Relaxed structures from a DFT study of an As vacancy near the interface of Al2O3 on cation-terminated In0.5Ga0.5As(001)

They can include metastable forms and reference structures, such as a clean host or a free molecule. Learned potentials proposed many of the starting structures, and made any amorphous part.

A periodic cell (Al58As47Ga28H2In28O98, charge -1), relaxed in r2SCAN:
261
Lattice="11.849 0 0 0 11.7451 0 0.4268 0.5867 31.418" pbc="T T T"
Ga 9.08 3.189 0.024
In 0.575 0.109 0.147
In 6.553 5.786 0.109
O 7.922 10.638 0.168
Ga 2.715 3.374 0.279
In 11.444 6.645 0.293
In 6.113 0.073 0.474
Ga 9.016 9.302 0.896
Ga 3.086 9.178 0.972
As 7.646 1.886 1.538
As 10.252 4.737 1.644
As 4.407 4.819 1.555
As 1.601 7.489 1.844
As 1.751 1.721 1.865
As 10.603 10.833 1.876
As 7.514 7.699 1.988
As 4.646 10.578 2.217
In 5.972 3.29 3.037
Ga 8.749 0.201 3.093
In 11.851 3.189 3.134
Ga 8.889 6.126 3.232
Ga 3.193 6.191 3.276
In 0.119 9.155 3.293
Ga 3.074 0.328 3.375
In 6.895 9.869 3.802
As 4.549 7.848 4.544
As 10.18 1.728 4.592
As 1.715 4.633 4.602
As 4.528 1.778 4.703
As 7.529 4.656 4.683
As 10.292 7.616 4.672
As 1.718 10.556 4.801
In 5.875 6.181 6.04
In 11.817 0.291 6.064
Ga 8.919 3.176 6.1
In 0.093 6.1 6.106
Ga 3.077 8.985 6.139
In 6.018 11.799 6.092
Ga 3.033 3.183 6.153
Ga 8.782 8.925 6.173
As 7.577 1.629 7.546
As 10.213 10.498 7.513
As 1.631 1.697 7.581
As 10.306 4.633 7.576
As 4.374 4.668 7.596
As 1.654 7.574 7.612
As 7.499 7.483 7.672
As 4.365 10.485 7.652
In 5.965 3.139 9.005
In 11.837 9.037 9.006
Ga 2.991 0.241 9.063
Ga 8.941 0.214 9.054
In 11.9 3.171 9.063
Ga 3.007 6.103 9.069
Ga 8.954 6.064 9.074
In 5.962 9.033 9.118
As 4.367 1.713 10.527
As 10.313 1.678 10.541
As 7.575 4.602 10.522
As 1.629 4.667 10.543
As 10.303 7.55 10.544
As 1.594 10.505 10.504
As 4.374 7.529 10.572
As 7.587 10.503 10.556
Ga 2.955 9.01 11.941
In 6.013 0.279 11.991
Ga 3.003 3.202 11.968
Ga 8.959 3.175 11.988
In 6.018 6.088 12.039
Ga 8.932 9.006 12.002
In 11.9 11.964 12.044
In 11.909 6.12 12.06
As 4.356 10.482 13.328
As 1.628 1.79 13.458
As 7.599 1.773 13.48
As 4.384 4.62 13.477
As 10.328 4.61 13.524
As 7.624 7.545 13.549
As 1.635 7.618 13.542
As 10.283 10.451 13.483
Ga 3.05 11.998 14.729
Ga 3.033 6.1 14.918
In 5.963 9.114 14.857
Ga 8.965 12.005 14.874
In 5.947 3.167 14.997
Ga 8.995 6.04 15.047
In 11.914 3.198 15.082
In 11.783 8.973 15.055
As 1.589 10.687 16.197
As 4.475 1.447 16.328
As 7.434 10.737 16.29
As 4.484 7.547 16.364
As 10.35 1.56 16.477
As 7.62 4.524 16.52
As 1.752 4.693 16.48
As 10.362 7.415 16.674
Ga 2.896 9.05 17.395
Ga 8.748 9.101 17.483
Ga 3.069 2.905 17.626
In 6.406 6.44 17.786
In 0.424 0.49 18.001
Ga 8.869 2.809 17.985
O 1.531 7.997 18.151
In 6.084 0.386 18.271
In 0.492 6.185 18.301
O 7.375 8.156 18.389
O 1.621 2.123 18.589
O 7.851 1.487 18.92
O 4.342 3.333 18.939
H 9.648 3.687 19.001
O 2.832 10.022 19.078
O 8.761 10.163 19.103
O 3.386 6.026 19.506
O 4.349 0.706 19.603
Al 1.376 8.987 19.584
O 5.743 10.252 19.672
O 0.741 4.627 19.769
Al 4.594 4.84 19.784
O 6.086 5.831 19.788
Al 7.237 9.298 19.754
O 11.529 9.348 19.832
O 11.679 11.773 19.938
Al 1.173 2.96 20.077
Al 10.209 10.646 20.112
Al 4.056 10.791 20.141
O 11.818 6.969 20.468
Al 4.401 2.251 20.58
Al 8.036 1.484 20.742
O 11.493 2.508 20.839
O 6.301 2.221 20.894
O 2.296 8.327 20.946
Al 3.126 6.817 20.993
O 9.6 0.495 21.099
O 2.625 2.937 21.091
O 7.225 8.215 21.192
Al 0.485 5.522 21.252
Al 11.04 8.351 21.335
O 4.775 4.034 21.375
Al 6.227 6.718 21.355
O 9.618 9.541 21.392
O 8.6 3.103 21.501
Al 11.463 0.84 21.612
O 3.219 10.629 21.794
Al 6.744 3.699 21.911
O 7.376 11.941 21.922
Al 10.326 3.294 21.964
O 2.152 5.668 21.989
O 4.58 6.937 21.979
O 4.337 1.204 22.179
O 10.988 4.923 22.241
O 1.28 0.936 22.392
Al 3.103 4.089 22.441
O 6.959 5.45 22.36
O 9.935 7.403 22.471
Al 8.53 8.561 22.49
O 0.375 9.059 22.522
Al 2.193 9.256 22.468
Al 6.016 1.094 22.623
Al 9.02 11.507 22.8
Al 2.902 12.111 22.832
O 10.905 11.444 22.997
O 11.04 2.353 23.286
O 6.558 2.703 23.357
Al 10.309 6.047 23.504
O 1.64 3.758 23.611
O 2.921 8.116 23.637
O 4.195 4.762 23.703
O 8.596 9.976 23.654
Al 1.062 2.075 23.796
Al 3.842 6.572 23.811
O 7.649 7.702 23.832
Al 11.847 10.24 23.811
O 8.89 1.163 23.956
Al 7.288 6.008 24.054
O 1.834 10.347 24.064
O 8.977 5.193 24.251
O 6.217 0.469 24.384
O 2.835 1.295 24.369
O 11.789 6.377 24.447
Al 7.383 1.784 24.595
Al 1.216 5.12 24.734
O 5.331 6.839 24.713
Al 10.339 1.711 24.941
Al 2.442 8.992 25.107
Al 8.22 8.961 25.091
O 12.124 1.46 25.243
O 2.658 5.966 25.24
O 11.063 9.582 25.235
Al 5.067 4.649 25.254
O 6.821 4.799 25.254
O 6.399 9.565 25.384
O 9.519 7.591 25.553
Al 8.564 4.17 25.738
Al 11.442 7.791 25.717
O 10.28 3.391 25.829
Al 3.739 1.469 25.895
Al 5.443 8.179 25.886
Al 6.137 11.244 25.876
O 7.888 2.538 26.039
O 4.66 3.037 25.98
O 1.281 8.346 26.234
O 3.769 8.754 26.226
O 9.79 0.533 26.314
O 1.079 4.315 26.316
O 4.624 11.815 26.546
O 8.631 9.736 26.678
Al 10.328 10.536 26.701
Al 0.793 1.056 26.843
O 4.548 5.387 26.895
Al 2.655 5.122 27.026
O 2.442 1.499 27.134
Al 11.475 3.676 27.125
O 11.174 6.584 27.064
Al 9.407 6.689 27.066
O 6.594 7.498 27.087
O 12.162 11.179 27.061
O 7.005 12.078 27.222
O 8.713 5.103 27.26
Al 8.492 1.348 27.421
Al 2.655 8.113 27.627
Al 4.878 3.687 27.761
O 11.604 2.067 27.888
O 1.958 6.473 27.982
Al 7.657 8.896 28.03
O 3.129 3.826 28.218
Al 5.614 6.378 28.152
O 10.863 9.481 28.207
O 6.06 9.748 28.4
Al 5.464 12.109 28.374
O 4.947 2.104 28.477
O 8.619 2.746 28.542
O 6.235 4.68 28.512
Al 12.148 6.231 28.465
O 8.891 7.525 28.461
O 4.202 7.583 28.456
Al 0.446 10.39 28.603
Al 7.975 4.322 28.748
O 11.804 4.515 28.706
O 2.036 9.528 28.743
Al 3.12 1.957 28.777
O 9.326 12.155 28.889
O 3.75 11.906 29.161
Al 10.766 1.327 29.303
Al 5.249 8.612 29.446
Al 10.013 8.518 29.464
O 8.474 9.586 29.488
O 11.487 7.237 29.679
O 11.904 11.715 29.749
O 6.257 7.185 29.763
Al 3.091 10.49 29.846
Al 8.153 11.238 29.836
O 6.558 12.027 29.843
O 1.754 2.138 29.93
Al 0.686 3.555 30.054
O 8.356 4.906 30.422
O 10.938 2.687 30.552
O 4.277 9.412 30.641
H 4.153 3.297 30.706
O 1.532 4.678 31.089
O 10.43 8.805 31.19
O 2.311 10.827 31.378

A periodic cell (Al58As47Ga28H2In28O98, net moment 1 μB), relaxed in r2SCAN:
261
Lattice="11.849 0 0 0 11.7451 0 0.4268 0.5867 31.418" pbc="T T T"
Ga 9.129 3.183 0.009
In 0.581 0.128 0.103
In 6.598 5.736 0.051
O 7.922 10.623 0.159
Ga 2.728 3.353 0.257
In 11.45 6.649 0.29
In 6.127 11.732 0.509
Ga 8.913 9.237 0.904
Ga 3.079 9.187 0.951
As 7.615 1.907 1.545
As 4.415 4.81 1.513
As 10.284 4.718 1.627
As 1.766 1.683 1.846
As 1.59 7.517 1.834
As 7.426 7.581 1.929
As 10.557 10.752 1.878
As 4.643 10.523 2.248
Ga 9.307 0.76 2.89
In 0.133 3.287 3.089
In 5.912 3.313 3.086
Ga 8.885 6.086 3.182
Ga 3.171 6.158 3.195
Ga 3.094 0.328 3.386
In 0.139 9.143 3.355
In 6.467 9.25 3.997
As 1.744 4.673 4.63
As 10.323 7.536 4.618
As 4.499 1.795 4.726
As 10.366 1.907 4.713
As 7.529 4.656 4.676
As 4.41 7.686 4.729
As 1.74 10.559 4.814
In 6.135 11.777 5.892
Ga 8.783 8.842 6.034
In 11.854 0.243 6.138
In 0.09 6.099 6.124
Ga 3.022 3.175 6.155
Ga 8.873 3.226 6.167
In 5.897 6.086 6.157
Ga 3.046 9.046 6.258
As 7.545 1.63 7.526
As 10.148 10.462 7.452
As 1.628 1.712 7.604
As 4.337 4.625 7.649
As 10.305 4.654 7.603
As 1.625 7.582 7.645
As 4.44 10.574 7.602
As 7.508 7.519 7.661
Ga 8.918 0.217 9.023
In 5.972 3.119 9.036
In 11.794 9.061 9.01
Ga 3.015 0.247 9.057
In 11.888 3.174 9.092
Ga 2.993 6.112 9.097
Ga 8.951 6.094 9.089
In 5.947 9.069 9.106
As 4.367 1.706 10.546
As 10.294 1.666 10.529
As 7.568 4.622 10.519
As 1.589 10.52 10.479
As 7.585 10.513 10.549
As 1.619 4.673 10.557
As 4.376 7.547 10.561
As 10.294 7.565 10.559
Ga 2.943 9.021 11.93
In 11.9 0.226 12.039
In 6.015 0.275 12.008
Ga 3.001 3.205 11.977
Ga 8.951 3.182 11.982
In 6.014 6.104 12.045
Ga 8.922 9.021 12.013
In 11.902 6.128 12.076
As 4.347 10.482 13.326
As 1.621 1.795 13.457
As 7.596 1.784 13.479
As 4.381 4.63 13.473
As 10.319 4.611 13.521
As 1.632 7.631 13.538
As 10.284 10.461 13.48
As 7.617 7.559 13.552
Ga 3.046 12.003 14.728
Ga 3.03 6.109 14.917
In 5.953 9.122 14.866
Ga 8.967 12.016 14.874
In 5.943 3.177 15
Ga 8.989 6.045 15.047
In 11.909 3.203 15.086
In 11.781 8.982 15.059
As 1.59 10.691 16.197
As 4.475 1.45 16.323
As 7.435 10.745 16.286
As 4.479 7.549 16.366
As 10.351 1.564 16.479
As 7.62 4.529 16.518
As 1.75 4.698 16.475
As 10.36 7.419 16.669
Ga 2.893 9.052 17.397
Ga 8.746 9.106 17.482
Ga 3.069 2.907 17.622
In 6.406 6.444 17.786
In 0.425 0.49 18.005
Ga 8.869 2.81 17.988
O 1.526 8.001 18.148
In 6.084 0.388 18.274
In 0.492 6.187 18.301
O 7.371 8.162 18.385
O 1.622 2.125 18.583
O 7.854 1.487 18.918
O 4.342 3.334 18.934
H 9.646 3.695 18.999
O 2.829 10.022 19.078
O 8.761 10.163 19.104
O 3.388 6.028 19.504
O 4.346 0.706 19.597
Al 1.372 8.986 19.585
O 5.743 10.256 19.67
O 0.746 4.628 19.763
Al 4.594 4.84 19.779
O 6.086 5.832 19.785
Al 7.236 9.3 19.754
O 11.524 9.345 19.833
O 11.68 11.77 19.938
Al 1.175 2.96 20.073
Al 10.209 10.645 20.113
Al 4.055 10.79 20.139
O 11.818 6.968 20.467
Al 4.402 2.25 20.575
Al 8.039 1.481 20.741
O 11.494 2.506 20.831
O 6.303 2.214 20.891
O 2.293 8.326 20.947
Al 3.128 6.819 20.991
O 9.603 0.495 21.102
O 2.627 2.937 21.088
Al 0.492 5.522 21.247
O 7.225 8.216 21.192
Al 11.037 8.35 21.335
O 4.78 4.032 21.37
Al 6.228 6.718 21.353
O 9.616 9.546 21.4
O 8.601 3.102 21.497
Al 11.462 0.841 21.613
O 3.219 10.626 21.794
Al 6.743 3.697 21.903
O 7.378 11.937 21.923
Al 10.328 3.293 21.955
O 2.157 5.668 21.988
O 4.582 6.939 21.98
O 4.338 1.203 22.173
O 10.995 4.92 22.236
O 1.282 0.933 22.388
Al 3.105 4.087 22.437
O 6.964 5.448 22.354
O 9.932 7.401 22.472
Al 8.528 8.561 22.492
O 0.371 9.057 22.524
Al 2.189 9.254 22.469
Al 6.018 1.094 22.616
Al 9.02 11.501 22.801
Al 2.906 12.111 22.824
O 10.904 11.446 23.008
O 11.043 2.347 23.276
O 6.559 2.704 23.353
Al 10.319 6.041 23.494
O 1.643 3.755 23.612
O 2.916 8.111 23.639
O 4.195 4.762 23.698
O 8.595 9.972 23.663
Al 1.068 2.071 23.79
Al 3.84 6.569 23.803
O 7.644 7.698 23.835
Al 11.844 10.237 23.814
O 8.886 1.164 23.956
Al 7.309 5.997 24.042
O 1.829 10.342 24.069
O 8.989 5.185 24.242
O 6.214 0.472 24.386
O 2.839 1.291 24.364
O 11.791 6.372 24.449
Al 7.379 1.788 24.592
Al 1.219 5.114 24.735
O 5.317 6.825 24.728
Al 10.346 1.698 24.923
Al 2.44 8.99 25.106
Al 8.218 8.955 25.095
O 12.128 1.453 25.238
Al 5.072 4.668 25.248
O 6.831 4.8 25.25
O 11.065 9.577 25.244
O 2.663 5.955 25.251
O 6.398 9.562 25.392
O 9.516 7.585 25.556
Al 8.571 4.16 25.722
Al 11.443 7.784 25.713
O 10.279 3.376 25.817
Al 3.745 1.471 25.884
Al 5.439 8.174 25.886
Al 6.136 11.243 25.873
O 7.878 2.533 26.048
O 4.663 3.044 25.974
O 1.283 8.339 26.237
O 3.768 8.759 26.228
O 9.793 0.522 26.305
O 1.074 4.313 26.321
O 4.628 11.82 26.553
O 8.632 9.723 26.691
Al 10.327 10.526 26.705
Al 0.797 1.055 26.838
O 4.557 5.383 26.908
Al 2.656 5.119 27.026
O 2.447 1.497 27.127
Al 11.466 3.674 27.117
O 11.173 6.587 27.068
Al 9.407 6.682 27.065
O 6.596 7.496 27.09
O 12.154 11.184 27.077
O 7.006 12.065 27.234
O 8.732 5.085 27.251
Al 8.5 1.326 27.398
Al 2.65 8.109 27.621
Al 4.888 3.681 27.749
O 11.61 2.068 27.889
O 1.957 6.467 27.991
Al 7.656 8.878 28.034
Al 5.62 6.364 28.143
O 3.135 3.821 28.22
O 10.856 9.48 28.229
O 4.199 7.58 28.45
O 6.07 9.745 28.425
Al 5.465 12.108 28.374
O 4.956 2.102 28.476
O 8.71 2.717 28.535
O 6.265 4.658 28.499
Al 12.145 6.232 28.464
O 8.893 7.505 28.472
Al 0.434 10.396 28.617
Al 8.005 4.279 28.719
O 11.795 4.515 28.708
O 2.024 9.528 28.746
Al 3.13 1.955 28.762
O 9.316 12.114 28.873
O 3.752 11.907 29.164
Al 10.722 1.343 29.276
Al 5.244 8.598 29.446
Al 10.009 8.508 29.476
O 8.463 9.556 29.512
O 11.485 7.237 29.688
O 6.246 7.161 29.752
Al 3.087 10.486 29.831
Al 8.136 11.216 29.817
O 11.872 11.729 29.765
O 1.766 2.134 29.923
O 6.553 12.032 29.865
Al 0.699 3.551 30.031
O 8.383 4.838 30.403
O 10.949 2.674 30.559
O 4.271 9.409 30.638
H 4.179 3.27 30.705
O 1.539 4.656 31.092
O 10.415 8.796 31.222
O 2.291 10.824 31.363

A periodic cell (Al58As47Ga28H2In28O98, charge +2, net moment 1 μB), relaxed in r2SCAN:
261
Lattice="11.849 0 0 0 11.7451 0 0.4268 0.5867 31.418" pbc="T T T"
In 0.509 0.148 0.008
Ga 9.144 3.21 0.029
In 6.533 5.651 0.007
O 7.882 10.626 0.111
Ga 2.663 3.309 0.187
In 11.467 6.63 0.253
In 6.142 0.066 0.431
Ga 8.927 9.274 0.814
Ga 2.956 9.182 0.862
As 4.394 4.747 1.503
As 7.635 1.91 1.558
As 10.275 4.754 1.649
As 1.693 1.678 1.807
As 1.564 7.497 1.84
As 7.504 7.534 1.821
As 10.554 10.747 1.849
As 4.476 10.656 2.041
Ga 9.32 0.737 2.881
In 0.101 3.278 3.081
In 5.94 3.313 3.076
Ga 3.137 6.098 3.166
Ga 8.874 6.081 3.228
In 0.123 9.151 3.339
Ga 3.008 0.358 3.369
In 6.018 9.038 3.434
As 1.735 4.635 4.631
As 4.471 1.805 4.678
As 10.367 1.877 4.721
As 7.542 4.634 4.693
As 10.319 7.565 4.656
As 4.339 7.578 4.773
As 1.739 10.545 4.801
In 11.921 0.278 6.144
In 0.116 6.083 6.136
In 5.916 0.239 6.18
Ga 3.046 3.192 6.186
Ga 8.924 3.229 6.179
In 5.963 6.082 6.18
Ga 3.014 9.032 6.258
Ga 9.188 8.721 6.457
As 7.626 1.642 7.585
As 1.674 1.724 7.633
As 10.34 4.643 7.627
As 10.31 10.533 7.606
As 4.389 4.629 7.664
As 7.541 7.513 7.719
As 1.647 7.559 7.668
As 4.413 10.477 7.676
Ga 8.955 0.217 9.141
Ga 3.035 0.26 9.115
In 6.002 3.132 9.096
In 11.925 3.176 9.135
Ga 3.034 6.101 9.126
Ga 8.995 6.065 9.148
In 11.902 9.037 9.136
In 6 9.056 9.203
As 4.403 1.703 10.579
As 10.34 1.679 10.581
As 7.605 4.616 10.564
As 1.655 4.678 10.581
As 4.405 7.529 10.597
As 10.329 7.549 10.599
As 1.655 10.53 10.554
As 7.616 10.517 10.614
Ga 3.028 3.209 12.014
Ga 8.99 3.185 12.041
Ga 2.996 9.013 11.993
In 11.932 0.227 12.105
In 6.04 0.285 12.074
In 6.044 6.097 12.099
In 11.94 6.118 12.128
Ga 8.962 9.007 12.066
As 4.385 10.48 13.367
As 1.651 1.806 13.487
As 7.626 1.793 13.515
As 4.407 4.625 13.501
As 10.314 10.455 13.513
As 10.352 4.611 13.558
As 1.662 7.634 13.568
As 7.645 7.558 13.583
Ga 3.071 12.007 14.756
Ga 3.057 6.11 14.947
In 5.985 9.121 14.913
Ga 8.995 12.017 14.906
In 5.967 3.181 15.043
In 11.932 3.201 15.133
Ga 9.019 6.047 15.083
In 11.808 8.98 15.104
As 1.612 10.7 16.21
As 4.495 1.451 16.34
As 7.457 10.758 16.305
As 4.5 7.548 16.389
As 10.374 1.556 16.503
As 7.648 4.536 16.537
As 1.771 4.707 16.491
As 10.377 7.422 16.694
Ga 2.912 9.057 17.412
Ga 8.766 9.117 17.502
Ga 3.08 2.908 17.631
In 6.432 6.448 17.803
In 0.446 0.479 18.036
Ga 8.89 2.809 18.008
O 1.526 8.017 18.14
In 6.092 0.395 18.301
In 0.517 6.196 18.32
O 7.381 8.176 18.387
O 1.626 2.133 18.578
O 7.861 1.495 18.923
O 4.352 3.345 18.93
H 9.67 3.704 19.004
O 2.826 10.034 19.079
O 8.761 10.181 19.112
O 3.382 6.039 19.498
O 4.34 0.718 19.592
Al 1.363 8.997 19.583
O 5.745 10.274 19.661
O 0.753 4.637 19.763
Al 4.591 4.852 19.777
O 6.084 5.844 19.787
Al 7.237 9.315 19.758
O 11.51 9.35 19.818
O 11.685 11.774 19.96
Al 1.174 2.966 20.069
Al 10.208 10.66 20.123
Al 4.053 10.803 20.141
O 11.823 6.977 20.463
Al 4.398 2.26 20.573
Al 8.039 1.489 20.748
O 11.487 2.517 20.809
O 6.299 2.217 20.891
O 2.289 8.337 20.939
Al 3.127 6.832 20.986
O 9.601 0.508 21.111
O 2.627 2.946 21.08
Al 0.496 5.531 21.248
O 7.221 8.23 21.191
Al 11.03 8.359 21.328
O 4.78 4.041 21.364
Al 6.228 6.732 21.353
O 9.616 9.562 21.408
O 8.593 3.116 21.489
Al 11.45 0.865 21.633
O 3.219 10.633 21.79
Al 10.322 3.305 21.932
Al 6.737 3.708 21.897
O 7.371 11.942 21.922
O 2.16 5.681 21.989
O 4.58 6.95 21.977
O 4.331 1.213 22.167
O 10.995 4.926 22.226
O 6.961 5.457 22.349
O 1.278 0.94 22.382
Al 3.104 4.095 22.428
O 9.924 7.409 22.462
Al 8.523 8.574 22.491
O 0.365 9.074 22.512
Al 2.184 9.264 22.46
Al 6.012 1.109 22.606
Al 9.005 11.513 22.806
Al 2.9 12.117 22.814
O 10.887 11.467 23.035
O 11.04 2.336 23.239
O 6.547 2.721 23.352
Al 10.318 6.048 23.477
O 1.639 3.765 23.601
O 2.911 8.118 23.63
O 4.191 4.769 23.687
O 8.581 9.984 23.669
Al 1.075 2.079 23.781
Al 3.838 6.577 23.785
O 7.63 7.707 23.83
Al 11.837 10.246 23.808
O 8.858 1.19 23.953
Al 7.315 6.003 24.03
O 1.823 10.353 24.061
O 8.989 5.194 24.23
O 6.19 0.488 24.38
O 2.829 1.303 24.352
O 11.79 6.382 24.432
Al 7.352 1.806 24.601
Al 1.219 5.126 24.718
O 5.306 6.817 24.732
Al 10.345 1.692 24.882
Al 2.436 9.002 25.091
Al 8.205 8.958 25.091
O 12.123 1.476 25.228
Al 5.072 4.685 25.231
O 6.835 4.806 25.244
O 11.055 9.575 25.235
O 2.667 5.956 25.251
O 6.384 9.563 25.395
O 9.501 7.587 25.545
Al 8.568 4.158 25.695
Al 11.438 7.79 25.689
O 10.262 3.368 25.776
Al 6.105 11.244 25.847
Al 3.727 1.485 25.867
Al 5.426 8.173 25.878
O 4.656 3.054 25.963
O 7.85 2.541 26.078
O 1.279 8.337 26.216
O 3.762 8.776 26.217
O 9.783 0.517 26.271
O 1.064 4.327 26.306
O 4.605 11.83 26.549
O 8.622 9.716 26.698
Al 10.316 10.523 26.689
Al 0.773 1.071 26.831
O 4.566 5.383 26.91
Al 2.651 5.128 27.007
O 11.169 6.594 27.044
Al 9.406 6.67 27.042
O 2.428 1.511 27.116
Al 11.446 3.688 27.072
O 6.592 7.497 27.088
O 12.126 11.199 27.062
O 8.761 5.055 27.243
O 6.976 12.063 27.209
Al 8.488 1.289 27.349
Al 2.631 8.117 27.592
Al 4.889 3.687 27.725
O 11.595 2.099 27.877
O 1.955 6.472 27.984
Al 7.659 8.848 28.028
Al 5.622 6.352 28.123
O 3.132 3.834 28.212
O 10.845 9.477 28.222
Al 5.433 12.132 28.334
Al 12.141 6.234 28.43
O 4.192 7.587 28.422
O 4.946 2.119 28.472
O 8.865 2.68 28.55
O 6.303 4.632 28.478
O 8.891 7.474 28.463
O 6.1 9.738 28.465
Al 12.236 10.44 28.613
Al 3.115 1.978 28.736
Al 8.049 4.237 28.694
O 11.763 4.527 28.677
O 1.983 9.547 28.705
O 9.25 12.059 28.81
Al 10.546 1.458 29.201
O 3.733 11.928 29.152
Al 5.223 8.589 29.432
Al 10.015 8.485 29.453
O 8.461 9.505 29.537
O 11.472 7.212 29.675
O 11.763 11.803 29.721
O 6.209 7.134 29.754
Al 3.053 10.494 29.765
Al 8.075 11.166 29.753
O 6.529 12.055 29.824
O 1.769 2.17 29.925
Al 0.662 3.563 29.984
O 8.359 4.803 30.408
O 10.92 2.711 30.565
O 4.214 9.406 30.601
H 4.184 3.279 30.688
O 1.493 4.669 31.07
O 10.443 8.792 31.205
O 2.185 10.808 31.273
